Relaxed surfaces of BMn2Ir10Co8 (P63/mmc)

Miller indices refer to the conventional cell with roughly a = 5.4 Å, c = 21.6 Å. A slab's termination, or an adsorbate's site, needn't be the most stable one. Unless it was free, the lattice is the bulk crystal's, which may come from another functional.

A (0001) slab (4 B, 32 Co, 40 Ir and 8 Mn atoms), relaxed in r2SCAN:
84
Lattice="5.3827 0 0 0 9.3231 0 0 0 36.0354" pbc="T T F"
B 0 0.032 7.333
Mn 2.691 1.588 8.215
Mn 0 6.186 8.221
Ir 0 1.668 8.444
Ir 1.404 8.488 8.45
Ir 3.979 8.488 8.45
Ir 1.353 3.906 8.513
Ir 4.03 3.906 8.513
Ir 2.691 6.199 8.513
Co 0 0.009 10.455
Co 2.691 0.084 10.496
Co 1.402 2.31 10.511
Co 3.981 2.31 10.511
Co 0 4.695 10.518
Co 2.691 4.655 10.523
Co 1.28 6.939 10.507
Co 4.102 6.939 10.507
Ir 0 1.56 12.576
Ir 2.691 1.552 12.61
Ir 1.338 3.88 12.607
Ir 4.044 3.88 12.607
Ir 0 6.211 12.623
Ir 2.691 6.222 12.595
Ir 1.351 8.54 12.564
Ir 4.032 8.54 12.564
Co 2.691 0.036 14.654
Co 1.386 2.301 14.668
Co 3.996 2.301 14.668
Co 0 4.714 14.679
Co 2.691 4.664 14.693
Co 1.307 6.977 14.667
Co 4.076 6.977 14.667
Co 0 9.321 14.671
Ir 0 1.604 16.711
Ir 1.301 3.857 16.717
Ir 4.082 3.857 16.717
Ir 2.691 6.269 16.711
Ir 1.391 8.522 16.708
Ir 3.991 8.522 16.708
Mn 2.691 1.552 16.944
Mn 0 6.217 16.95
B 2.691 4.665 18.02
B 0 9.32 18.015
Mn 0 3.11 19.092
Mn 2.691 7.768 19.086
Ir 1.391 0.805 19.319
Ir 3.992 0.805 19.319
Ir 2.691 3.057 19.324
Ir 1.3 5.462 19.327
Ir 4.083 5.462 19.327
Ir 0 7.716 19.324
Co 0 9.321 21.343
Co 1.305 2.36 21.368
Co 4.078 2.36 21.368
Co 0 4.626 21.381
Co 2.691 4.664 21.364
Co 1.384 7.008 21.369
Co 3.998 7.008 21.369
Co 2.691 9.271 21.356
Ir 1.353 0.782 23.428
Ir 4.03 0.782 23.428
Ir 0 3.109 23.426
Ir 0 7.763 23.44
Ir 2.691 7.773 23.413
Ir 2.691 3.102 23.459
Ir 1.34 5.444 23.471
Ir 4.042 5.444 23.471
Co 0 0.007 25.512
Co 1.289 2.352 25.525
Co 4.093 2.352 25.525
Co 0 4.577 25.54
Co 1.411 7.046 25.528
Co 3.972 7.046 25.528
Co 2.691 9.29 25.518
Co 2.691 4.653 25.581
Ir 1.339 0.755 27.522
Ir 4.044 0.755 27.522
Ir 0 7.786 27.522
Ir 2.691 2.993 27.591
Ir 1.288 5.497 27.586
Ir 4.095 5.497 27.586
Mn 0 3.074 27.82
Mn 2.691 7.798 27.814
B 2.691 4.63 28.702

A (0001) slab (2 B, 16 Co, 20 Ir and 4 Mn atoms, net moment 1.2 μB), relaxed in r2SCAN with the first 25 atoms held:
42
Lattice="5.3827 0 0 -2.6914 4.6616 0 0 0 34.9656" pbc="T T F"
Ir 0 1.561 12.589
Ir 2.691 1.554 12.589
Ir -1.339 3.881 12.589
Ir 1.339 3.881 12.589
Co 0 0 14.677
Co 2.691 0.056 14.663
Co 1.395 2.303 14.663
Co 3.988 2.303 14.663
Ir 0 1.605 16.708
Ir -1.301 3.859 16.708
Ir 1.301 3.859 16.708
Mn 2.691 1.554 16.948
B 0 0 18.018
Mn 0 3.108 19.088
Ir 1.39 0.803 19.328
Ir 3.992 0.803 19.328
Ir 2.691 3.056 19.328
Co 0 0 21.359
Co -1.297 2.359 21.373
Co 1.297 2.359 21.373
Co 0 4.605 21.373
Ir 1.352 0.781 23.447
Ir 4.031 0.781 23.447
Ir 0 3.108 23.447
Ir 2.691 3.1 23.447
B 0 0 7.297
Mn 2.691 1.554 8.226
Ir 0 1.616 8.456
Ir -1.292 3.853 8.456
Ir 1.292 3.853 8.456
Co 0 0 10.471
Co 2.691 0.071 10.513
Co 1.407 2.295 10.513
Co 3.976 2.295 10.513
Co 0 0 25.537
Co -1.307 2.353 25.546
Co 1.307 2.353 25.546
Co 0 4.617 25.546
Ir 1.348 0.778 27.543
Ir 4.035 0.778 27.543
Ir 2.691 3.105 27.543
Mn 0 3.108 27.817

A (0001) slab with H2O added as an adsorbate (4 B, 32 Co, 2 H, 40 Ir, 8 Mn and 1 O atoms), relaxed in r2SCAN with the first 67 atoms held:
87
Lattice="5.3827 0 0 0 9.3231 0 0 0 36.0354" pbc="T T F"
B 0 0.031 6.083
Mn 2.691 1.588 6.965
Mn 0 6.186 6.971
Ir 0 1.668 7.194
Ir 1.404 8.488 7.2
Ir 3.979 8.488 7.2
Ir 1.353 3.906 7.263
Ir 4.03 3.906 7.263
Ir 2.691 6.199 7.263
Co 0 0.009 9.205
Co 2.691 0.084 9.246
Co 1.402 2.31 9.261
Co 3.981 2.31 9.261
Co 0 4.695 9.268
Co 2.691 4.655 9.273
Co 1.28 6.939 9.257
Co 4.102 6.939 9.257
Ir 0 1.56 11.326
Ir 2.691 6.222 11.345
Ir 1.351 8.54 11.314
Ir 4.032 8.54 11.314
Ir 2.691 1.552 11.36
Ir 1.338 3.88 11.357
Ir 4.044 3.88 11.357
Ir 0 6.211 11.373
Co 2.691 0.036 13.404
Co 1.386 2.301 13.418
Co 3.996 2.301 13.418
Co 0 4.714 13.429
Co 2.691 4.663 13.443
Co 1.307 6.977 13.417
Co 4.076 6.977 13.417
Co 0 9.321 13.421
Ir 0 1.604 15.461
Ir 1.301 3.857 15.467
Ir 4.082 3.857 15.467
Ir 2.691 6.269 15.461
Ir 1.391 8.522 15.458
Ir 3.991 8.522 15.458
Mn 2.691 1.552 15.694
Mn 0 6.217 15.7
B 2.691 4.665 16.77
B 0 9.32 16.765
Mn 0 3.11 17.842
Mn 2.691 7.768 17.836
Ir 1.391 0.805 18.069
Ir 3.992 0.805 18.069
Ir 2.691 3.057 18.074
Ir 1.3 5.462 18.077
Ir 4.083 5.462 18.077
Ir 0 7.716 18.074
Co 1.305 2.36 20.118
Co 4.078 2.36 20.118
Co 0 4.626 20.131
Co 2.691 4.664 20.114
Co 1.384 7.008 20.118
Co 3.998 7.008 20.118
Co 0 9.321 20.093
Co 2.691 9.271 20.106
Ir 1.353 0.782 22.178
Ir 4.03 0.782 22.178
Ir 0 3.109 22.176
Ir 2.691 3.102 22.209
Ir 1.34 5.444 22.221
Ir 4.042 5.444 22.221
Ir 0 7.763 22.19
Ir 2.691 7.773 22.163
Co 0.004 0.019 24.251
Co 1.3 2.364 24.266
Co 4.084 2.37 24.264
Co 0.001 4.571 24.283
Co 2.691 4.654 24.326
Co 1.43 7.052 24.289
Co 3.948 7.055 24.29
Co 2.689 9.273 24.281
Ir 0.003 7.782 26.237
Ir 1.332 0.763 26.263
Ir 4.05 0.767 26.253
Ir 2.691 2.996 26.342
Ir 1.287 5.49 26.331
Ir 4.098 5.49 26.328
Mn 0.001 3.075 26.547
Mn 2.682 7.811 26.685
B 2.696 4.632 27.454
O 3.031 7.814 28.89
H 3.509 6.98 29.007
H 3.694 8.506 29.025

A (0001) slab with NH3 added as an adsorbate (4 B, 32 Co, 3 H, 40 Ir, 8 Mn and 1 N atoms, net moment 0.1 μB), relaxed in r2SCAN with the first 67 atoms held:
88
Lattice="5.3827 0 0 0 9.3231 0 0 0 36.0354" pbc="T T F"
B 0 0.031 6.083
Mn 2.691 1.588 6.965
Mn 0 6.186 6.971
Ir 0 1.668 7.194
Ir 1.404 8.488 7.2
Ir 3.979 8.488 7.2
Ir 1.353 3.906 7.263
Ir 4.03 3.906 7.263
Ir 2.691 6.199 7.263
Co 0 0.009 9.205
Co 2.691 0.084 9.246
Co 1.402 2.31 9.261
Co 3.981 2.31 9.261
Co 0 4.695 9.268
Co 2.691 4.655 9.273
Co 1.28 6.939 9.257
Co 4.102 6.939 9.257
Ir 0 1.56 11.326
Ir 2.691 6.222 11.345
Ir 1.351 8.54 11.314
Ir 4.032 8.54 11.314
Ir 2.691 1.552 11.36
Ir 1.338 3.88 11.357
Ir 4.044 3.88 11.357
Ir 0 6.211 11.373
Co 2.691 0.036 13.404
Co 1.386 2.301 13.418
Co 3.996 2.301 13.418
Co 0 4.714 13.429
Co 2.691 4.663 13.443
Co 1.307 6.977 13.417
Co 4.076 6.977 13.417
Co 0 9.321 13.421
Ir 0 1.604 15.461
Ir 1.301 3.857 15.467
Ir 4.082 3.857 15.467
Ir 2.691 6.269 15.461
Ir 1.391 8.522 15.458
Ir 3.991 8.522 15.458
Mn 2.691 1.552 15.694
Mn 0 6.217 15.7
B 2.691 4.665 16.77
B 0 9.32 16.765
Mn 0 3.11 17.842
Mn 2.691 7.768 17.836
Ir 1.391 0.805 18.069
Ir 3.992 0.805 18.069
Ir 2.691 3.057 18.074
Ir 1.3 5.462 18.077
Ir 4.083 5.462 18.077
Ir 0 7.716 18.074
Co 1.305 2.36 20.118
Co 4.078 2.36 20.118
Co 0 4.626 20.131
Co 2.691 4.664 20.114
Co 1.384 7.008 20.118
Co 3.998 7.008 20.118
Co 0 9.321 20.093
Co 2.691 9.271 20.106
Ir 1.353 0.782 22.178
Ir 4.03 0.782 22.178
Ir 0 3.109 22.176
Ir 2.691 3.102 22.209
Ir 1.34 5.444 22.221
Ir 4.042 5.444 22.221
Ir 0 7.763 22.19
Ir 2.691 7.773 22.163
Co 0.001 0.011 24.264
Co 1.3 2.357 24.272
Co 4.082 2.356 24.272
Co 0.001 4.551 24.29
Co 2.691 4.658 24.325
Co 1.423 7.052 24.279
Co 3.959 7.053 24.279
Co 2.692 9.314 24.274
Ir 1.337 0.771 26.281
Ir 4.047 0.77 26.281
Ir 4.094 5.488 26.347
Ir 0.001 7.771 26.274
Ir 2.693 3.01 26.357
Ir 1.287 5.485 26.351
Mn 0 3.083 26.516
Mn 2.692 7.796 26.537
B 2.692 4.637 27.584
N 2.705 4.653 29.177
H 2.204 3.84 29.533
H 3.67 4.622 29.504
H 2.263 5.506 29.516

A (0001) slab (4 B, 32 Co, 40 Ir and 8 Mn atoms), relaxed in r2SCAN with the first 67 atoms held:
84
Lattice="5.3827 0 0 0 9.3231 0 0 0 36.0354" pbc="T T F"
B 0 0.031 6.083
Mn 2.691 1.588 6.965
Mn 0 6.186 6.971
Ir 0 1.668 7.194
Ir 1.404 8.488 7.2
Ir 3.979 8.488 7.2
Ir 1.353 3.906 7.263
Ir 4.03 3.906 7.263
Ir 2.691 6.199 7.263
Co 0 0.009 9.205
Co 2.691 0.084 9.246
Co 1.402 2.31 9.261
Co 3.981 2.31 9.261
Co 0 4.695 9.268
Co 2.691 4.655 9.273
Co 1.28 6.939 9.257
Co 4.102 6.939 9.257
Ir 0 1.56 11.326
Ir 2.691 6.222 11.345
Ir 1.351 8.54 11.314
Ir 4.032 8.54 11.314
Ir 2.691 1.552 11.36
Ir 1.338 3.88 11.357
Ir 4.044 3.88 11.357
Ir 0 6.211 11.373
Co 2.691 0.036 13.404
Co 1.386 2.301 13.418
Co 3.996 2.301 13.418
Co 0 4.714 13.429
Co 2.691 4.663 13.443
Co 1.307 6.977 13.417
Co 4.076 6.977 13.417
Co 0 9.321 13.421
Ir 0 1.604 15.461
Ir 1.301 3.857 15.467
Ir 4.082 3.857 15.467
Ir 2.691 6.269 15.461
Ir 1.391 8.522 15.458
Ir 3.991 8.522 15.458
Mn 2.691 1.552 15.694
Mn 0 6.217 15.7
B 2.691 4.665 16.77
B 0 9.32 16.765
Mn 0 3.11 17.842
Mn 2.691 7.768 17.836
Ir 1.391 0.805 18.069
Ir 3.992 0.805 18.069
Ir 2.691 3.057 18.074
Ir 1.3 5.462 18.077
Ir 4.083 5.462 18.077
Ir 0 7.716 18.074
Co 1.305 2.36 20.118
Co 4.078 2.36 20.118
Co 0 4.626 20.131
Co 2.691 4.664 20.114
Co 1.384 7.008 20.118
Co 3.998 7.008 20.118
Co 0 9.321 20.093
Co 2.691 9.271 20.106
Ir 1.353 0.782 22.178
Ir 4.03 0.782 22.178
Ir 0 3.109 22.176
Ir 2.691 3.102 22.209
Ir 1.34 5.444 22.221
Ir 4.042 5.444 22.221
Ir 0 7.763 22.19
Ir 2.691 7.773 22.163
Co 0 0.011 24.26
Co 1.293 2.356 24.272
Co 4.09 2.357 24.272
Co 0.001 4.577 24.288
Co 2.691 4.655 24.331
Co 1.411 7.049 24.277
Co 3.971 7.048 24.277
Co 2.692 9.291 24.267
Ir 1.339 0.753 26.271
Ir 4.044 0.754 26.271
Ir 2.691 2.994 26.344
Ir 1.288 5.496 26.336
Ir 4.094 5.496 26.336
Ir 0 7.784 26.269
Mn 0 3.072 26.567
Mn 2.692 7.795 26.565
B 2.691 4.631 27.453
